Relaxed point defects in MgHg2S3 (Imm2)

Each is one defect in a periodic cell, named by the atoms that it adds and removes. Nearby atoms may have rearranged, and its site needn't be the most stable one. Unless it was free, the lattice is the bulk crystal's, which may come from another functional.

Ag in place of one Hg atom (AgHg15Mg8S24, charge +1), loosely relaxed in r2SCAN+rVV10:
48
Lattice="8.251 0 -5.7812 -8.251 0 -5.7812 0 12.3126 0" pbc="T T T"
Hg -0.014 8.193 -11.511
Ag 0.025 4.198 -10.771
S 0.002 10.352 -10.159
S 0.007 1.894 -10.113
S -0.007 6.359 -9.8
Mg 2.098 6.176 -8.657
Hg -2.079 10.259 -8.733
Hg 2.081 10.257 -8.734
Hg -1.977 1.892 -8.595
Hg 1.977 1.891 -8.581
Mg -2.107 6.176 -8.649
S -2.157 4.133 -7.32
S 2.163 4.137 -7.32
S -2.114 8.168 -7.281
S 2.1 8.165 -7.285
S 6.184 8.102 -7.223
S -6.17 0.003 -7.079
S 6.199 0.005 -7.082
S -2.075 12.215 -7.073
S 2.1 12.209 -7.07
Hg 0.001 4.265 -5.918
Hg -0.009 8.448 -5.915
Mg -4.107 0.027 -5.778
Mg 4.136 0.028 -5.781
Hg -4.114 8.218 -5.763
Hg 4.09 8.212 -5.761
Mg 0.012 12.226 -5.845
Hg -3.685 4.072 -5.361
Hg 3.688 4.087 -5.362
S 0.005 2.009 -4.648
S -0.008 6.328 -4.46
S -4.095 10.345 -4.384
S 4.102 10.345 -4.387
S 0.001 10.372 -4.292
S -4.097 1.928 -4.235
S 4.103 1.938 -4.247
S -4.042 6.187 -4.127
S 4.027 6.19 -4.111
Hg -1.854 1.912 -2.928
Hg 1.859 1.896 -2.933
Mg -1.876 6.211 -2.944
Mg 1.856 6.216 -2.938
Hg -2.092 10.236 -2.82
Hg 2.095 10.235 -2.828
S -1.066 4.154 -1.719
S 1.053 4.158 -1.723
S 2.046 8.109 -1.441
Mg 0.013 12.299 -0.016

Ag in place of one Hg atom (AgHg15Mg8S24, charge +3), relaxed in r2SCAN+rVV10:
48
Lattice="8.251 0 -5.7812 -8.251 0 -5.7812 0 12.3126 0" pbc="T T T"
S 0.363 4.312 -10.389
S -0.003 10.235 -10.089
S -0.057 6.238 -9.912
Mg -2.184 6.09 -8.601
Mg 2.098 6.107 -8.647
Hg 2.099 10.072 -8.646
Hg -2.099 10.161 -8.607
Hg -2.543 2.037 -8.313
Hg 2.48 1.923 -8.241
S -5.932 4.096 -7.369
S 5.971 4.125 -7.316
S 2.015 4.128 -7.235
S -2.089 4.152 -7.167
S 1.993 8.034 -7.187
S -1.986 8.06 -7.221
S 6.147 8.083 -7.242
S 2.065 12.133 -7.068
S -2.059 12.235 -7.108
S -6.152 12.283 -7.082
S 6.176 12.306 -7.073
Hg -4.057 8.245 -5.804
Hg 4.075 8.192 -5.785
Mg -4.108 12.214 -5.762
Mg -0.009 12.237 -5.794
Mg 4.135 12.166 -5.758
Hg -0.013 4.089 -5.679
Hg 4.027 4.131 -5.606
Hg -0.009 8.144 -5.615
Hg -4.108 4.161 -5.506
S -4.185 1.915 -4.379
S -0.024 1.907 -4.392
S 4.125 1.9 -4.425
S 4.144 10.243 -4.325
S -4.125 10.283 -4.327
S -0.025 10.299 -4.315
S -4.17 6.246 -4.202
S 4.128 6.168 -4.218
S -0.022 6.063 -4.101
Hg 2.022 1.909 -2.942
Hg -2.071 1.962 -2.918
Mg -2.14 6.144 -2.91
Mg 2.1 6.145 -2.933
Hg 2.069 10.248 -2.907
Hg -2.093 10.242 -2.84
S 2.128 8.089 -1.491
Ag 0.032 4.192 -1.19
Hg 0.027 8.373 -0.236
Mg 0.013 11.881 -0.248

Ag in place of one Hg atom (AgHg15Mg8S24, charge +2, atomic moments summing to 0.7 μB), relaxed in r2SCAN+rVV10:
48
Lattice="8.251 0 -5.7812 -8.251 0 -5.7812 0 12.3126 0" pbc="T T T"
Hg -0.015 8.33 -11.519
Ag 0.238 4.177 -10.7
S 0.058 1.888 -10.128
S 0.022 10.393 -10.101
S 0.012 6.364 -9.878
Mg -2.103 6.182 -8.677
Mg 2.101 6.211 -8.656
Hg 2.137 10.236 -8.733
Hg -2.072 10.277 -8.672
Hg -1.992 1.96 -8.646
Hg 2.013 1.858 -8.533
S 2.184 4.145 -7.348
S -2.099 4.156 -7.32
S -2.049 8.157 -7.288
S 2.122 8.17 -7.26
S -6.199 8.116 -7.18
S 6.164 8.084 -7.168
S -6.133 12.235 -7.057
S 2.138 12.193 -7.051
S -2.017 12.289 -7.103
S 6.231 12.28 -7.086
Hg 0.054 4.351 -5.951
Hg 0.033 8.479 -5.88
Mg -4.047 0.03 -5.807
Mg 4.184 0.027 -5.778
Hg -4.061 8.259 -5.801
Mg 0.043 12.271 -5.844
Hg 4.075 8.184 -5.679
Hg -3.649 4.106 -5.376
Hg 3.67 4.115 -5.363
S 0.006 2.067 -4.618
S -0.004 6.344 -4.417
S -4.057 10.363 -4.395
S 4.141 10.351 -4.37
S -4.141 1.952 -4.304
S 4.104 1.953 -4.263
S -0.009 10.414 -4.283
S -4.082 6.219 -4.183
S 3.972 6.169 -4.033
Hg 1.824 1.561 -3.054
Hg -1.946 1.769 -3.007
Mg -1.95 6.286 -2.986
Hg 2.103 10.151 -2.894
Mg 1.793 6.209 -2.834
Hg -2.094 10.169 -2.801
S -1.375 4.137 -1.822
S 0.659 4.143 -1.602
Mg 0.039 12.281 -0.031

Ag in place of one Hg atom (AgHg31Mg16S48, charge -1), relaxed in r2SCAN+rVV10:
96
Lattice="8.251 0 -11.5624 8.251 0 11.5624 8.251 -12.3126 0" pbc="T T T"
S 12.383 -6.165 -9.974
Hg 14.497 -10.286 -8.689
Mg 10.324 -6.16 -8.679
Hg 10.314 -2.014 -8.647
S 14.432 -8.144 -7.259
S 10.315 -4.174 -7.268
S 14.437 -12.309 -7.075
S 18.573 -12.309 -7.078
Mg 16.506 -12.308 -5.789
Hg 12.382 -8.196 -5.75
Hg 16.503 -8.19 -5.772
Hg 8.255 -4.128 -5.754
Hg 12.375 -4.128 -5.753
Mg 4.126 0 -5.784
S 12.366 -10.342 -4.366
S 16.503 -10.332 -4.365
S 8.252 -1.975 -4.371
S 12.376 -1.979 -4.366
S 8.257 -6.155 -4.196
S 12.381 -6.155 -4.193
S 16.507 -6.16 -4.193
Hg 14.428 -10.271 -2.866
Hg 18.576 -10.271 -2.867
Mg 6.194 -6.173 -2.881
Mg 10.319 -6.172 -2.881
Mg 14.443 -6.163 -2.892
Hg 6.194 -2.039 -2.854
Hg 10.311 -2.038 -2.857
Hg 14.44 -2.019 -2.858
Hg 10.305 -10.205 -2.823
S 10.252 -8.108 -1.456
S 14.434 -8.134 -1.468
S 18.57 -8.134 -1.469
S 6.208 -4.178 -1.474
S 10.304 -4.176 -1.476
S 14.437 -4.178 -1.48
S 10.317 -12.302 -1.307
S 14.441 -12.309 -1.302
S 18.571 -12.309 -1.303
S 22.694 -12.305 -1.308
Mg 8.254 -12.296 0.007
Mg 12.374 -12.301 0
Mg 20.637 -12.302 0
Hg 12.3 -8.185 -0.019
Hg 16.502 -8.192 0.015
Hg 20.705 -8.186 -0.023
Hg 4.144 -4.14 0.026
Hg 12.364 -4.139 0.028
Hg 16.505 -4.129 0.021
Mg 8.255 0.001 -0.003
Ag 8.242 -8.152 0.071
Hg 8.256 -4.224 0.082
S 8.249 -10.318 1.373
S 12.374 -10.323 1.416
S 16.503 -10.333 1.417
S 20.631 -10.323 1.414
S 4.129 -1.98 1.406
S 8.253 -1.984 1.392
S 12.377 -1.98 1.408
S 16.503 -1.986 1.406
S 8.261 -6.174 1.632
S 12.386 -6.164 1.591
S 16.509 -6.159 1.588
Hg 10.252 -10.284 2.871
Hg 14.425 -10.28 2.908
Hg 18.578 -10.28 2.908
Mg 6.208 -6.159 2.882
Mg 10.312 -6.157 2.886
Mg 14.444 -6.159 2.886
Hg 6.204 -2.035 2.904
Hg 10.3 -2.035 2.906
Hg 14.441 -2.013 2.917
S 10.325 -8.144 4.304
S 14.444 -8.135 4.307
S 18.564 -8.135 4.306
S 6.183 -4.173 4.306
S 10.328 -4.171 4.31
S 14.446 -4.173 4.297
S 6.195 -0.003 4.474
S 10.316 -0.002 4.475
Hg 12.374 -8.197 5.813
Hg 16.504 -8.2 5.821
Hg 8.253 -4.133 5.798
Hg 12.385 -4.125 5.813
Mg 4.133 -0.002 5.775
Mg 8.255 -0.002 5.778
S 12.388 -10.345 7.193
S 16.505 -10.347 7.194
S 8.253 -1.986 7.191
S 12.381 -1.977 7.2
S 12.383 -6.156 7.369
Hg 14.449 -10.214 8.732
Mg 10.32 -6.162 8.67
Hg 10.313 -2.015 8.706
S 14.499 -8.114 10.098
S 10.323 -4.177 10.081

Ag in place of one Hg atom (AgHg31Mg16S48, atomic moments summing to 0.8 μB), relaxed in r2SCAN+rVV10:
96
Lattice="8.251 0 -11.5624 8.251 0 11.5624 8.251 -12.3126 0" pbc="T T T"
S 12.371 -6.168 -9.971
Hg 14.464 -10.29 -8.681
Mg 14.422 -6.151 -8.655
Mg 10.312 -6.147 -8.674
Hg 10.307 -2.043 -8.643
S 14.432 -8.15 -7.256
S 10.317 -4.17 -7.248
S 14.444 -12.304 -7.091
S 10.32 0 -7.087
Mg 16.506 -12.309 -5.787
Hg 12.382 -8.21 -5.752
Hg 16.502 -8.183 -5.767
Mg 4.13 -0.004 -5.785
Hg 8.257 -4.154 -5.731
Hg 12.379 -4.156 -5.728
S 12.38 -10.346 -4.356
S 16.506 -10.331 -4.37
S 8.252 -1.983 -4.37
S 12.363 -1.986 -4.363
S 8.255 -6.171 -4.184
S 12.381 -6.174 -4.174
S 16.506 -6.154 -4.197
Hg 14.449 -10.278 -2.861
Hg 18.567 -10.277 -2.863
Mg 6.192 -6.176 -2.875
Mg 10.318 -6.176 -2.872
Mg 14.451 -6.154 -2.881
Mg 18.56 -6.153 -2.883
Hg 14.431 -1.998 -2.865
Hg 10.33 -10.209 -2.832
Hg 6.197 -2.028 -2.847
Hg 10.303 -2.029 -2.846
S 14.455 -8.137 -1.466
S 18.555 -8.136 -1.468
S 6.209 -4.181 -1.464
S 10.305 -4.181 -1.462
S 14.439 -4.157 -1.478
S 10.247 -8.127 -1.433
S 10.324 -12.292 -1.303
S 18.566 -12.311 -1.291
S 22.691 -12.29 -1.301
S 6.197 0.001 -1.29
Mg 12.381 -12.304 0.008
Mg 20.634 -12.304 0.005
Mg 8.258 -12.244 -0.015
Hg 12.331 -8.18 -0.037
Hg 20.678 -8.176 -0.041
Hg 4.142 -4.141 0.035
Hg 12.376 -4.137 0.037
Hg 16.508 -4.086 0.015
Mg 8.256 -0.02 0.013
Hg 16.506 -8.191 0.057
Ag 8.251 -8.125 0.106
Hg 8.257 -4.237 0.074
S 12.387 -10.313 1.411
S 16.51 -10.345 1.431
S 20.632 -10.312 1.406
S 8.262 -10.237 1.407
S 4.122 -1.982 1.413
S 8.251 -2.024 1.412
S 12.379 -1.978 1.415
S 16.503 -1.928 1.408
S 12.39 -6.167 1.59
S 16.506 -6.127 1.58
S 8.253 -6.19 1.674
Hg 10.306 -10.296 2.894
Hg 14.433 -10.256 2.923
Hg 18.588 -10.254 2.919
Mg 10.337 -6.153 2.905
Mg 14.448 -6.148 2.887
Hg 6.185 -2.016 2.914
Hg 10.312 -2.016 2.917
Hg 14.445 -2.035 2.919
S 10.324 -8.149 4.309
S 14.45 -8.121 4.319
S 18.558 -8.121 4.319
S 6.177 -4.16 4.317
S 10.335 -4.161 4.315
S 14.45 -4.168 4.31
S 14.445 -12.306 4.478
S 18.569 -12.304 4.477
Hg 12.372 -8.205 5.811
Hg 16.503 -8.235 5.839
Hg 12.391 -4.152 5.83
Hg 8.258 -4.129 5.792
Mg 4.133 -0.005 5.781
Mg 8.256 -0.01 5.782
S 16.508 -10.359 7.221
S 12.384 -10.343 7.206
S 8.252 -1.989 7.199
S 12.392 -1.985 7.198
S 12.38 -6.169 7.386
Hg 14.437 -10.209 8.728
Hg 10.322 -2.001 8.696
S 14.512 -8.124 10.129
S 10.325 -4.159 10.085
